Relaxed structures from a DFT study of Co3O4 (Fd-3m)

They can include metastable forms and reference structures, such as a clean host or a free molecule. Learned potentials proposed many of the starting structures, and made any amorphous part.

A crystal (Co3O4, net moment 6 μB), relaxed in rev-vdW-DF2:
{"group": "Fd-3m", "origin": 2, "cell": {"a": 8.055}, "sites": [["Co", "8b", 0.125, 0.125, 0.625], ["Co", "16c", 0, 0, 0], ["O", "32e", 0.0126, 0.0126, 0.2374]]}

A crystal (Co3O4), relaxed in rev-vdW-DF2:
{"group": "Fd-3m", "origin": 2, "cell": {"a": 8.048}, "sites": [["Co", "8b", 0.125, 0.125, 0.625], ["Co", "16c", 0, 0, 0], ["O", "32e", 0.0126, 0.0126, 0.2374]]}
